Relaxed structures: Fd-3m La2Hf2O7(110) on Cmcm Ta3N5(001)

1 cell of La2Hf2O7(110) on 4 of Ta3N5(001), with [1-10] along [100]; the film is strained by +2.1% and −4.6% in the plane and +1.3% along its normal. The learned potential PET-MAD placed the film on the substrate, for up to three pairs of terminations. DFT then relaxed up to 6 Å on each side of the interface, with the rest of the substrate held and the rest of the film rigid, and the same atoms of each slab alone.

The interface (20 Hf, 20 La, 100 N, 70 O and 60 Ta atoms), relaxed in r2SCAN+rVV10:
270
Lattice="-7.7481 0 0 0 -10.2404 0 0 0 60.48" pbc="T T F"
N -5.814 -8.221 7.577
N -1.94 -8.221 7.577
N -3.877 -3.101 7.577
N -0.003 -3.101 7.577
Ta -3.877 -8.779 7.843
Ta -0.003 -8.779 7.843
Ta -5.814 -3.659 7.843
Ta -1.94 -3.659 7.843
N -5.813 -5.424 8.299
N -1.939 -5.424 8.299
N -3.876 -0.303 8.299
N -0.002 -0.303 8.299
Ta -5.812 -7 9.402
Ta -1.938 -7 9.402
Ta -3.875 -1.879 9.402
Ta -0.001 -1.879 9.402
N -3.875 -7.733 9.512
N -0.001 -7.733 9.512
N -5.812 -2.613 9.512
N -1.938 -2.613 9.512
N -5.809 -5.583 10.91
N -1.935 -5.583 10.91
N -7.746 -0.463 10.91
N -3.873 -0.463 10.91
N -5.812 -8.254 11.314
N -1.938 -8.254 11.314
N -3.875 -3.133 11.314
N -0.001 -3.133 11.314
Ta -7.745 -8.86 11.512
Ta -3.872 -8.86 11.512
Ta -5.809 -3.74 11.512
Ta -1.935 -3.74 11.512
Ta -5.811 -6.489 12.724
Ta -1.937 -6.489 12.724
Ta -3.874 -1.369 12.724
Ta 0 -1.369 12.724
N -3.874 -7.083 12.864
N 0 -7.083 12.864
N -5.811 -1.963 12.864
N -1.937 -1.963 12.864
N -3.874 -9.759 13.332
N 0 -9.759 13.332
N -5.811 -4.639 13.332
N -1.937 -4.639 13.332
Ta -3.874 -8.224 14.675
Ta 0 -8.224 14.675
N -5.811 -7.547 14.675
N -1.937 -7.547 14.675
Ta -5.811 -3.104 14.675
Ta -1.937 -3.104 14.675
N -3.874 -2.426 14.675
N 0 -2.426 14.675
N -3.874 -9.759 16.019
N 0 -9.759 16.019
N -5.811 -4.639 16.019
N -1.937 -4.639 16.019
N -3.874 -7.083 16.487
N 0 -7.083 16.487
N -5.811 -1.963 16.487
N -1.937 -1.963 16.487
Ta -5.811 -6.489 16.627
Ta -1.937 -6.489 16.627
Ta -3.874 -1.369 16.627
Ta 0 -1.369 16.627
Ta -3.874 -8.872 17.86
Ta 0 -8.872 17.86
Ta -5.811 -3.752 17.86
Ta -1.937 -3.752 17.86
N -5.811 -8.278 18
N -1.937 -8.278 18
N -3.874 -3.158 18
N 0 -3.158 18
N -5.811 -5.602 18.468
N -1.937 -5.602 18.468
N -3.874 -0.482 18.468
N 0 -0.482 18.468
N -3.874 -7.814 19.811
N 0 -7.814 19.811
Ta -5.811 -7.136 19.811
Ta -1.937 -7.136 19.811
N -5.811 -2.694 19.811
N -1.937 -2.694 19.811
Ta -3.874 -2.016 19.811
Ta 0 -2.016 19.811
N -5.811 -5.602 21.155
N -1.937 -5.602 21.155
N -3.874 -0.482 21.155
N 0 -0.482 21.155
N -5.811 -8.278 21.623
N -1.937 -8.278 21.623
N -3.874 -3.158 21.623
N 0 -3.158 21.623
Ta -3.874 -8.872 21.763
Ta 0 -8.872 21.763
Ta -5.811 -3.752 21.763
Ta -1.937 -3.752 21.763
Ta -5.811 -6.489 22.996
Ta -1.937 -6.489 22.996
Ta -3.874 -1.369 22.996
Ta 0 -1.369 22.996
N -3.874 -7.083 23.136
N 0 -7.083 23.136
N -5.811 -1.963 23.136
N -1.937 -1.963 23.136
N -3.874 -9.759 23.604
N 0 -9.759 23.604
N -5.811 -4.639 23.604
N -1.937 -4.639 23.604
Ta -3.874 -8.224 24.947
Ta 0 -8.224 24.947
N -5.811 -7.547 24.947
N -1.937 -7.547 24.947
Ta -5.811 -3.104 24.947
Ta -1.937 -3.104 24.947
N -3.874 -2.426 24.947
N 0 -2.426 24.947
N -3.874 -9.759 26.291
N 0 -9.759 26.291
N -5.811 -4.639 26.291
N -1.937 -4.639 26.291
N -3.874 -7.083 26.759
N 0 -7.083 26.759
N -5.811 -1.963 26.759
N -1.937 -1.963 26.759
Ta -5.811 -6.489 26.899
Ta -1.937 -6.489 26.899
Ta -3.874 -1.369 26.899
Ta 0 -1.369 26.899
Ta -0.006 -8.889 28.125
Ta -3.894 -8.837 28.099
Ta -5.806 -3.714 28.101
Ta -1.923 -3.723 28.114
N -5.832 -8.274 28.257
N -1.954 -8.269 28.263
N -7.744 -3.151 28.344
N -3.854 -3.142 28.287
N -5.795 -5.581 28.703
N -1.934 -5.574 28.72
N -7.716 -0.489 28.743
N -3.831 -0.466 28.736
N -3.925 -7.808 30.03
N -0.049 -7.76 30.055
Ta -2.006 -7.068 30.067
Ta -5.848 -7.048 30.102
N -5.736 -2.624 30.113
Ta -3.796 -1.827 30.165
N -1.946 -2.681 30.274
Ta -0.055 -1.915 30.321
N -5.832 -5.557 31.396
N -2.136 -5.606 31.426
N -0.168 -0.421 31.509
N -3.867 -0.534 31.554
Ta -5.743 -3.7 31.728
Ta -3.932 -8.941 31.787
Ta -0.088 -8.841 31.801
N -5.865 -8.372 31.782
N -2.027 -8.223 31.807
N -7.628 -3.184 32.037
Ta -1.947 -3.869 32.064
N -3.867 -3.339 32.342
Hf -2.168 -6.658 33.461
O -3.816 -8.318 33.669
O -0.231 -8.003 33.668
La -5.828 -6.685 33.665
O -1.346 -4.759 33.766
O -3.798 -5.749 34.074
La -4.053 -3.618 35.237
O -6.123 -5.034 35.345
La -0.028 -3.431 35.38
O -1.921 -7.095 35.499
O -2.117 -2.555 35.524
O -5.864 -2.06 35.451
O -2.019 -9.678 35.64
O -5.895 -8.122 35.584
Hf -3.787 -8.673 35.74
Hf -0.268 -8.625 35.727
O -7.505 -10.102 36.976
O -4.285 -10.102 37.006
O -3.782 -7.508 37.322
Hf -5.897 -1.158 37.287
La -2.076 -1.204 37.322
O -0.237 -7.515 37.36
La -5.904 -6.176 37.398
Hf -2.02 -6.307 37.458
O -3.523 -4.921 37.561
O -0.551 -4.907 37.593
O -7.479 -2.389 37.749
O -4.336 -2.385 37.785
O -5.903 -4.543 39.248
O -2.031 -10.129 39.305
O -5.896 -7.55 39.326
O -2.031 -7.091 39.303
Hf -3.949 -3.716 39.272
Hf -0.108 -3.712 39.279
O -2.028 -2.943 39.328
O -5.902 -0.337 39.293
La -4 -8.885 39.376
La -0.043 -8.906 39.36
O -3.624 -5.019 40.88
O -0.43 -5.022 40.878
O -7.499 -2.454 40.881
O -4.304 -2.454 40.876
La -5.902 -6.296 41.217
Hf -2.027 -6.297 41.219
Hf -5.901 -1.178 41.218
La -2.029 -1.177 41.218
O -7.498 -10.14 41.555
O -4.305 -10.142 41.558
O -3.623 -7.574 41.558
O -0.431 -7.574 41.557
O -2.028 -9.668 43.141
Hf -3.966 -8.856 43.141
Hf -0.09 -8.86 43.14
O -5.902 -8.046 43.14
O -2.027 -5.48 43.141
O -5.902 -5.013 43.141
La -3.965 -3.736 43.141
La -0.091 -3.738 43.141
O -2.027 -2.463 43.141
O -5.902 -1.994 43.141
O -7.498 -10.139 44.726
O -4.304 -10.142 44.724
O -3.625 -7.574 44.726
O -0.43 -7.574 44.722
La -5.903 -6.298 45.064
Hf -2.027 -6.298 45.064
Hf -5.901 -1.177 45.065
La -2.028 -1.176 45.063
O -3.624 -5.02 45.401
O -0.431 -5.021 45.404
O -7.497 -2.454 45.404
O -4.305 -2.454 45.403
O -2.028 -10.133 46.987
La -3.965 -8.858 46.987
La -0.091 -8.856 46.987
O -5.901 -7.583 46.987
O -2.027 -7.114 46.987
O -5.902 -4.548 46.987
Hf -3.964 -3.74 46.986
Hf -0.092 -3.735 46.987
O -2.027 -2.926 46.986
O -5.901 -0.36 46.987
O -7.503 -2.445 48.529
O -4.301 -2.444 48.525
O -3.644 -5.03 48.561
O -0.41 -5.032 48.558
La -5.904 -6.171 48.846
Hf -2.027 -6.222 48.835
Hf -5.902 -1.24 49.008
La -2.03 -1.219 49.011
O -3.65 -7.538 49.221
O -0.405 -7.538 49.223
O -7.47 -10.15 49.325
O -4.331 -10.154 49.33
O -2.026 -9.595 50.745
Hf -3.869 -8.743 50.737
Hf -0.183 -8.745 50.738
O -2.026 -5.538 50.763
O -2.027 -2.572 50.802
O -5.9 -2.235 50.813
O -5.904 -5.256 50.923
O -5.899 -8.264 51.042
La -3.99 -3.697 50.956
La -0.065 -3.696 50.96
O -3.554 -7.648 52.407
O -0.5 -7.647 52.405
Hf -2.028 -6.155 52.599
La -5.898 -6.514 52.726
O -3.709 -5.021 52.919
O -0.352 -5.018 52.925

The strained slab of Fd-3m La2Hf2O7(110) alone (20 Hf, 20 La and 70 O atoms), relaxed in r2SCAN+rVV10:
110
Lattice="-7.7481 0 0 0 -10.2404 0 0 0 33.6" pbc="T T F"
O -0.321 -5.084 7.03
O -3.681 -5.029 7.01
La -5.992 -6.536 7.21
Hf -2.047 -6.185 7.349
O -3.556 -7.664 7.538
O -0.505 -7.687 7.526
O -5.922 -8.283 8.898
O -5.912 -5.261 9.021
La -3.983 -3.753 8.978
La -0.087 -3.748 9.009
O -2.035 -2.58 9.101
O -5.912 -2.268 9.117
O -2.047 -9.595 9.213
Hf -0.199 -8.758 9.221
Hf -3.895 -8.742 9.211
O -2.036 -5.568 9.182
O -7.48 -10.169 10.605
O -4.357 -10.161 10.601
O -3.678 -7.537 10.722
O -0.409 -7.542 10.722
Hf -5.912 -1.272 10.892
La -2.049 -1.222 10.895
La -5.909 -6.184 11.121
Hf -2.042 -6.239 11.146
O -3.64 -5.015 11.384
O -0.442 -5.017 11.386
O -7.527 -2.438 11.408
O -4.299 -2.43 11.414
O -2.042 -10.173 12.923
O -5.916 -7.604 12.948
O -5.916 -0.383 12.94
La -4.011 -8.949 12.962
La -0.074 -8.949 12.962
O -2.043 -7.154 12.964
O -5.915 -4.559 12.957
Hf -3.969 -3.708 12.967
Hf -0.112 -3.707 12.969
O -2.04 -2.968 12.993
O -3.638 -5.029 14.544
O -0.445 -5.032 14.542
O -7.514 -2.464 14.545
O -4.319 -2.464 14.54
La -5.917 -6.306 14.881
Hf -2.042 -6.307 14.883
Hf -5.916 -1.187 14.882
La -2.043 -1.187 14.882
O -7.512 -10.15 15.219
O -4.319 -10.151 15.223
O -3.638 -7.584 15.222
O -0.446 -7.584 15.222
O -2.042 -9.678 16.805
Hf -3.98 -8.865 16.806
Hf -0.104 -8.87 16.804
O -5.916 -8.056 16.804
O -2.041 -5.489 16.806
O -5.916 -5.022 16.805
La -3.98 -3.746 16.805
La -0.106 -3.748 16.806
O -2.042 -2.473 16.805
O -5.916 -2.004 16.805
O -4.319 -10.152 18.388
O -7.512 -10.149 18.39
O -3.64 -7.584 18.391
O -0.445 -7.584 18.386
La -5.918 -6.307 18.728
Hf -2.042 -6.307 18.728
Hf -5.916 -1.187 18.729
La -2.043 -1.186 18.727
O -3.638 -5.03 19.065
O -0.445 -5.031 19.069
O -7.512 -2.464 19.068
O -4.32 -2.463 19.067
O -2.042 -10.143 20.651
La -3.98 -8.868 20.652
La -0.106 -8.866 20.651
O -5.916 -7.593 20.651
O -2.042 -7.124 20.651
O -5.916 -4.557 20.651
Hf -3.978 -3.749 20.65
Hf -0.106 -3.745 20.652
O -2.042 -2.936 20.65
O -5.915 -0.369 20.652
O -3.658 -5.04 22.225
O -0.425 -5.042 22.223
O -7.518 -2.455 22.194
O -4.315 -2.454 22.19
La -5.918 -6.18 22.51
Hf -2.042 -6.232 22.499
Hf -5.917 -1.25 22.672
La -2.044 -1.229 22.676
O -3.664 -7.547 22.886
O -0.42 -7.548 22.888
O -7.485 -10.16 22.989
O -4.345 -10.163 22.994
O -2.04 -9.604 24.41
Hf -3.884 -8.753 24.401
Hf -0.197 -8.755 24.402
O -2.04 -5.548 24.427
O -2.041 -2.582 24.466
O -5.915 -2.244 24.477
O -5.918 -5.265 24.588
La -4.004 -3.706 24.62
La -0.079 -3.705 24.624
O -5.914 -8.273 24.706
O -3.568 -7.657 26.071
O -0.515 -7.657 26.069
Hf -2.042 -6.164 26.264
La -5.912 -6.524 26.391
O -3.724 -5.031 26.583
O -0.367 -5.027 26.589
